Relaxed structures: Im-3m K(100) on Pm-3m KMgF3(100)

5 cells of K(100) on 9 of KMgF3(100), with [012] along [010]; the film is strained by −0.1% and −0.1% in the plane and +0.7% along its normal. The learned potential PET-MAD placed the film on the substrate, for up to three pairs of terminations. DFT then relaxed up to 6 Å on each side of the interface, with the rest of the substrate held and the rest of the film rigid, and the same atoms of each slab alone.

The interface (F135K70Mg45), relaxed in r2SCAN+rVV10:
250
Lattice="11.85 0 0 0 11.85 0 0 0 44.8" pbc="T T F"
F 1.971 1.975 6.804
F 5.921 1.975 6.804
F 9.871 1.975 6.804
F 1.971 5.925 6.804
F 5.921 5.925 6.804
F 9.871 5.925 6.804
F 1.971 9.875 6.804
F 5.921 9.875 6.804
F 9.871 9.875 6.804
K -0.001 -0.001 6.879
K 3.949 -0.001 6.879
K 7.899 -0.001 6.879
K -0.001 3.949 6.879
K 3.949 3.949 6.879
K 7.899 3.949 6.879
K -0.001 7.899 6.879
K 3.949 7.899 6.879
K 7.899 7.899 6.879
F 1.974 0 8.8
F 5.924 0 8.8
F 9.874 0 8.8
Mg 1.972 1.975 8.783
F 3.948 1.975 8.798
Mg 5.922 1.975 8.783
F 7.898 1.975 8.798
Mg 9.872 1.975 8.783
F 11.848 1.975 8.798
F 1.974 3.95 8.8
F 5.924 3.95 8.8
F 9.874 3.95 8.8
Mg 1.972 5.925 8.783
F 3.948 5.925 8.798
Mg 5.922 5.925 8.783
F 7.898 5.925 8.798
Mg 9.872 5.925 8.783
F 11.848 5.925 8.798
F 1.974 7.9 8.8
F 5.924 7.9 8.8
F 9.874 7.9 8.8
Mg 1.972 9.875 8.783
F 3.948 9.875 8.798
Mg 5.922 9.875 8.783
F 7.898 9.875 8.798
Mg 9.872 9.875 8.783
F 11.848 9.875 8.798
F 1.973 1.975 10.776
F 5.923 1.975 10.776
F 9.873 1.975 10.776
K 3.947 3.946 10.787
K 7.897 3.946 10.787
K 11.847 3.946 10.787
F 1.973 5.925 10.776
F 5.923 5.925 10.776
F 9.873 5.925 10.776
K 3.947 7.896 10.787
K 7.897 7.896 10.787
K 11.847 7.896 10.787
F 1.973 9.875 10.776
F 5.923 9.875 10.776
F 9.873 9.875 10.776
K 3.947 11.846 10.787
K 7.897 11.846 10.787
K 11.847 11.846 10.787
F 1.975 0 12.762
F 5.925 0 12.762
F 9.875 0 12.762
F 0 1.975 12.762
Mg 1.975 1.975 12.762
F 3.95 1.975 12.762
Mg 5.925 1.975 12.762
F 7.9 1.975 12.762
Mg 9.875 1.975 12.762
F 1.975 3.95 12.762
F 5.925 3.95 12.762
F 9.875 3.95 12.762
F 0 5.925 12.762
Mg 1.975 5.925 12.762
F 3.95 5.925 12.762
Mg 5.925 5.925 12.762
F 7.9 5.925 12.762
Mg 9.875 5.925 12.762
F 1.975 7.9 12.762
F 5.925 7.9 12.762
F 9.875 7.9 12.762
F 0 9.875 12.762
Mg 1.975 9.875 12.762
F 3.95 9.875 12.762
Mg 5.925 9.875 12.762
F 7.9 9.875 12.762
Mg 9.875 9.875 12.762
K 0 0 14.737
K 3.95 0 14.737
K 7.9 0 14.737
F 1.975 1.975 14.737
F 5.925 1.975 14.737
F 9.875 1.975 14.737
K 0 3.95 14.737
K 3.95 3.95 14.737
K 7.9 3.95 14.737
F 1.975 5.925 14.737
F 5.925 5.925 14.737
F 9.875 5.925 14.737
K 0 7.9 14.737
K 3.95 7.9 14.737
K 7.9 7.9 14.737
F 1.975 9.875 14.737
F 5.925 9.875 14.737
F 9.875 9.875 14.737
F 1.975 0 16.712
F 5.925 0 16.712
F 9.875 0 16.712
F 0 1.975 16.712
Mg 1.975 1.975 16.712
F 3.95 1.975 16.712
Mg 5.925 1.975 16.712
F 7.9 1.975 16.712
Mg 9.875 1.975 16.712
F 1.975 3.95 16.712
F 5.925 3.95 16.712
F 9.875 3.95 16.712
F 0 5.925 16.712
Mg 1.975 5.925 16.712
F 3.95 5.925 16.712
Mg 5.925 5.925 16.712
F 7.9 5.925 16.712
Mg 9.875 5.925 16.712
F 1.975 7.9 16.712
F 5.925 7.9 16.712
F 9.875 7.9 16.712
F 0 9.875 16.712
Mg 1.975 9.875 16.712
F 3.95 9.875 16.712
Mg 5.925 9.875 16.712
F 7.9 9.875 16.712
Mg 9.875 9.875 16.712
K 0 0 18.687
K 3.95 0 18.687
K 7.9 0 18.687
F 1.975 1.975 18.687
F 5.925 1.975 18.687
F 9.875 1.975 18.687
K 0 3.95 18.687
K 3.95 3.95 18.687
K 7.9 3.95 18.687
F 1.975 5.925 18.687
F 5.925 5.925 18.687
F 9.875 5.925 18.687
K 0 7.9 18.687
K 3.95 7.9 18.687
K 7.9 7.9 18.687
F 1.975 9.875 18.687
F 5.925 9.875 18.687
F 9.875 9.875 18.687
F 9.874 -0.001 20.676
F 0 1.974 20.677
Mg 1.977 1.973 20.668
F 3.951 1.974 20.676
Mg 5.924 1.972 20.674
F 7.898 1.974 20.677
Mg 9.873 1.974 20.668
F 1.976 3.95 20.677
F 5.925 3.95 20.699
F 9.874 3.951 20.677
F 0.001 5.926 20.678
Mg 1.978 5.927 20.668
F 3.953 5.926 20.677
Mg 5.926 5.929 20.674
F 7.899 5.927 20.676
Mg 9.873 5.928 20.668
F 1.976 7.901 20.676
F 5.926 7.908 20.687
F 9.874 7.903 20.677
F 0 9.875 20.699
Mg 1.979 9.874 20.674
F 3.957 9.875 20.687
Mg 5.925 9.875 20.691
F 7.893 9.876 20.687
Mg 9.871 9.876 20.674
F 1.976 11.848 20.677
F 5.924 11.843 20.687
K 0.001 0.009 22.695
F 5.921 1.926 22.659
F 1.981 1.965 22.654
F 9.865 1.97 22.654
K 0 3.95 22.662
K 3.941 3.951 22.695
K 7.909 3.95 22.694
F 1.986 5.931 22.654
F 9.869 5.936 22.654
F 5.93 5.977 22.659
K 0 7.892 22.695
K 3.96 7.905 22.697
K 7.896 7.911 22.697
F 2.026 9.872 22.659
F 5.925 9.875 22.737
F 9.825 9.88 22.659
K 3.955 11.841 22.697
K 7.89 11.846 22.698
F 5.925 3.951 24.526
F 0.001 9.876 24.527
Mg 1.968 1.978 24.611
Mg 5.913 2.022 24.617
Mg 9.878 1.983 24.611
Mg 1.973 5.919 24.611
Mg 5.938 5.88 24.617
Mg 9.883 5.923 24.611
Mg 1.929 9.863 24.617
Mg 9.922 9.888 24.617
F 9.82 0.008 24.698
F 3.943 1.921 24.698
F 7.894 1.936 24.703
F 11.849 2.017 24.666
F 1.934 3.949 24.665
F 9.917 3.952 24.666
F 0.002 5.884 24.665
F 3.957 5.967 24.702
F 7.907 5.981 24.698
F 2.03 7.894 24.697
F 9.835 7.907 24.702
Mg 5.925 9.876 24.737
F 2.016 11.844 24.703
F 5.929 0.026 24.813
F 5.923 7.876 24.816
F 3.926 9.879 24.814
F 7.925 9.873 24.814
K 0.002 3.952 26.828
K 3.719 0.047 26.884
K 7.949 0.234 26.883
K 3.906 7.67 26.884
K 8.126 7.854 26.876
K 11.247 0.328 29.536
K 3.658 3.354 29.517
K 8.235 4.579 29.542
K 0.609 7.603 29.516
K 5.94 9.879 30.136
K 7.126 1.59 32.339
K 0.016 3.96 32.339
K 4.756 6.33 32.339
K 9.496 8.7 32.339
K 2.386 11.07 32.339
K 10.682 0.399 35.006
K 3.572 2.769 35.006
K 8.312 5.139 35.006
K 1.202 7.509 35.006
K 5.942 9.879 35.006
K 7.127 1.588 37.673
K 0.017 3.958 37.673
K 4.757 6.328 37.673
K 9.497 8.698 37.673
K 2.387 11.068 37.673

The strained slab of Im-3m K(100) alone (K25), relaxed in r2SCAN+rVV10:
25
Lattice="11.85 0 0 0 11.85 0 0 0 24" pbc="T T F"
K 7.188 1.585 6.661
K 0.099 3.963 6.653
K 4.832 6.304 6.657
K 9.588 8.704 6.656
K 2.448 11.073 6.652
K 10.742 0.411 9.385
K 3.621 2.763 9.388
K 8.376 5.141 9.383
K 1.264 7.511 9.385
K 5.989 9.878 9.378
K 7.173 1.589 12.015
K 0.063 3.959 12.015
K 4.803 6.329 12.015
K 9.543 8.699 12.015
K 2.433 11.069 12.015
K 10.729 0.398 14.681
K 3.619 2.768 14.681
K 8.359 5.138 14.681
K 1.249 7.508 14.681
K 5.989 9.878 14.681
K 7.175 1.587 17.348
K 0.065 3.957 17.348
K 4.804 6.327 17.348
K 9.544 8.697 17.348
K 2.434 11.067 17.348

The interface (F135K70Mg45), relaxed in r2SCAN+rVV10:
250
Lattice="11.85 0 0 0 11.85 0 0 0 44.8" pbc="T T F"
F 1.966 0 6.842
F 5.916 0 6.842
F 9.866 0 6.842
F 3.947 1.976 6.842
F 7.897 1.976 6.842
F 11.847 1.976 6.842
F 1.966 3.949 6.842
F 5.916 3.949 6.842
F 9.866 3.949 6.842
F 3.947 5.926 6.842
F 7.897 5.926 6.842
F 11.847 5.926 6.842
F 1.966 7.9 6.842
F 5.916 7.9 6.842
F 9.866 7.9 6.842
F 3.947 9.876 6.842
F 7.897 9.876 6.842
F 11.847 9.876 6.842
Mg 1.971 1.976 6.951
Mg 5.921 1.976 6.951
Mg 9.871 1.976 6.951
Mg 1.971 5.926 6.951
Mg 5.921 5.926 6.951
Mg 9.871 5.926 6.951
Mg 1.971 9.876 6.951
Mg 5.921 9.876 6.951
Mg 9.871 9.876 6.951
K 3.947 3.949 8.835
K 7.897 3.949 8.835
K 11.847 3.949 8.835
K 3.947 7.899 8.835
K 7.897 7.899 8.835
K 11.847 7.899 8.835
K 3.947 11.849 8.835
K 7.897 11.849 8.835
K 11.847 11.849 8.835
F 1.974 1.975 8.89
F 5.924 1.975 8.89
F 9.874 1.975 8.89
F 1.974 5.925 8.89
F 5.924 5.925 8.89
F 9.874 5.925 8.89
F 1.974 9.875 8.89
F 5.924 9.875 8.89
F 9.874 9.875 8.89
F 1.971 0.001 10.864
F 5.921 0.001 10.864
F 9.871 0.001 10.864
Mg 1.976 1.976 10.871
F 3.948 1.974 10.863
Mg 5.926 1.976 10.871
F 7.898 1.974 10.863
Mg 9.876 1.976 10.871
F 11.848 1.974 10.863
F 1.971 3.95 10.864
F 5.921 3.95 10.864
F 9.871 3.95 10.864
Mg 1.976 5.926 10.871
F 3.948 5.925 10.863
Mg 5.926 5.926 10.871
F 7.898 5.925 10.863
Mg 9.876 5.926 10.871
F 11.848 5.925 10.863
F 1.971 7.901 10.864
F 5.921 7.901 10.864
F 9.871 7.901 10.864
Mg 1.976 9.876 10.871
F 3.948 9.874 10.863
Mg 5.926 9.876 10.871
F 7.898 9.874 10.863
Mg 9.876 9.876 10.871
F 11.848 9.874 10.863
K 0 0 12.852
K 3.95 0 12.852
K 7.9 0 12.852
F 1.975 1.975 12.852
F 5.925 1.975 12.852
F 9.875 1.975 12.852
K 0 3.95 12.852
K 3.95 3.95 12.852
K 7.9 3.95 12.852
F 1.975 5.925 12.852
F 5.925 5.925 12.852
F 9.875 5.925 12.852
K 0 7.9 12.852
K 3.95 7.9 12.852
K 7.9 7.9 12.852
F 1.975 9.875 12.852
F 5.925 9.875 12.852
F 9.875 9.875 12.852
F 1.975 0 14.827
F 5.925 0 14.827
F 9.875 0 14.827
F 0 1.975 14.827
Mg 1.975 1.975 14.827
F 3.95 1.975 14.827
Mg 5.925 1.975 14.827
F 7.9 1.975 14.827
Mg 9.875 1.975 14.827
F 1.975 3.95 14.827
F 5.925 3.95 14.827
F 9.875 3.95 14.827
F 0 5.925 14.827
Mg 1.975 5.925 14.827
F 3.95 5.925 14.827
Mg 5.925 5.925 14.827
F 7.9 5.925 14.827
Mg 9.875 5.925 14.827
F 1.975 7.9 14.827
F 5.925 7.9 14.827
F 9.875 7.9 14.827
F 0 9.875 14.827
Mg 1.975 9.875 14.827
F 3.95 9.875 14.827
Mg 5.925 9.875 14.827
F 7.9 9.875 14.827
Mg 9.875 9.875 14.827
K 0 0 16.802
K 3.95 0 16.802
K 7.9 0 16.802
F 1.975 1.975 16.802
F 5.925 1.975 16.802
F 9.875 1.975 16.802
K 0 3.95 16.802
K 3.95 3.95 16.802
K 7.9 3.95 16.802
F 1.975 5.925 16.802
F 5.925 5.925 16.802
F 9.875 5.925 16.802
K 0 7.9 16.802
K 3.95 7.9 16.802
K 7.9 7.9 16.802
F 1.975 9.875 16.802
F 5.925 9.875 16.802
F 9.875 9.875 16.802
F 1.975 0 18.777
F 5.925 0 18.777
F 9.875 0 18.777
F 0 1.975 18.777
Mg 1.975 1.975 18.777
F 3.95 1.975 18.777
Mg 5.925 1.975 18.777
F 7.9 1.975 18.777
Mg 9.875 1.975 18.777
F 1.975 3.95 18.777
F 5.925 3.95 18.777
F 9.875 3.95 18.777
F 0 5.925 18.777
Mg 1.975 5.925 18.777
F 3.95 5.925 18.777
Mg 5.925 5.925 18.777
F 7.9 5.925 18.777
Mg 9.875 5.925 18.777
F 1.975 7.9 18.777
F 5.925 7.9 18.777
F 9.875 7.9 18.777
F 0 9.875 18.777
Mg 1.975 9.875 18.777
F 3.95 9.875 18.777
Mg 5.925 9.875 18.777
F 7.9 9.875 18.777
Mg 9.875 9.875 18.777
K 3.945 0.004 20.742
K 7.903 0.004 20.742
K 3.945 7.895 20.742
K 7.903 7.896 20.742
K 0.003 0.01 20.752
F 1.955 1.994 20.78
F 5.931 1.966 20.753
F 9.893 1.994 20.78
K 7.91 3.946 20.752
K -0.001 3.95 20.77
K 3.939 3.954 20.753
F 1.956 5.905 20.781
F 5.916 5.933 20.753
F 9.894 5.906 20.78
K 11.846 7.889 20.753
F 1.983 9.882 20.753
F 5.924 9.874 20.755
F 9.866 9.867 20.753
F 1.978 0.007 22.743
F 9.879 0.004 22.705
F 3.944 1.981 22.707
Mg 5.917 1.969 22.732
F 7.905 1.969 22.741
F 5.923 3.949 22.693
F 3.942 5.929 22.746
Mg 5.93 5.931 22.733
F 7.902 5.919 22.705
F 1.968 7.895 22.707
F 5.926 7.909 22.722
F 9.868 7.893 22.744
Mg 1.98 9.868 22.732
F 3.958 9.872 22.721
Mg 5.923 9.874 22.742
F 7.889 9.877 22.721
Mg 9.867 9.881 22.732
F 11.849 9.875 22.693
F 5.92 11.84 22.72
F 0.011 1.975 22.815
Mg 1.985 1.984 22.793
Mg 9.883 1.963 22.792
F 9.874 3.937 22.814
F 1.972 3.962 22.816
Mg 1.964 5.936 22.794
Mg 9.861 5.915 22.793
F 11.835 5.924 22.815
K 3.972 7.907 24.629
K 7.891 7.927 24.627
K 3.956 11.825 24.627
K 7.87 11.841 24.626
F 5.891 1.97 24.677
K 7.79 3.893 24.654
K 11.845 3.949 24.711
K 4.059 4.003 24.661
F 5.96 5.928 24.679
K 11.793 8.01 24.658
F 1.977 9.841 24.678
F 9.869 9.91 24.677
K 0.053 11.741 24.657
F 9.867 1.877 24.807
F 2.068 1.971 24.808
F 9.774 5.927 24.808
F 1.973 6.02 24.809
F 5.921 9.874 24.766
K 9.995 1.29 27.455
K 2.625 2.109 27.46
K 9.177 5.78 27.453
K 1.816 6.586 27.458
K 5.906 9.868 27.512
K 6.736 1.719 30.101
K 5.048 6.161 30.108
K 9.59 9.015 30.112
K 2.183 10.704 30.097
K 11.81 3.939 30.492
K 10.624 0.383 32.775
K 3.514 2.753 32.775
K 8.254 5.123 32.775
K 1.144 7.493 32.775
K 5.884 9.863 32.775
K 7.07 1.562 35.441
K 11.81 3.932 35.441
K 4.7 6.302 35.441
K 9.44 8.672 35.441
K 2.33 11.042 35.441
K 10.626 0.381 38.108
K 3.516 2.751 38.108
K 8.256 5.121 38.108
K 1.146 7.491 38.108
K 5.886 9.861 38.108
